Relaxed surfaces of CuSe (P-3m1)

Miller indices refer to the conventional cell with roughly a = 4.0 Å, c = 11.7 Å. A slab's termination, or an adsorbate's site, needn't be the most stable one. Unless it was free, the lattice is the bulk crystal's, which may come from another functional.

A (0001) slab (4 Cu and 4 Se atoms), relaxed in r2SCAN:
8
Lattice="3.9064 0 0 -1.9532 3.383 0 0 0 24.4137" pbc="T T F"
Se 1.953 1.128 7.743
Cu 0 2.255 8.334
Cu 1.953 1.128 10.128
Se 0 0 11.01
Se 0 0 13.404
Cu 0 2.255 14.285
Cu 1.953 1.128 16.08
Se 0 2.255 16.671
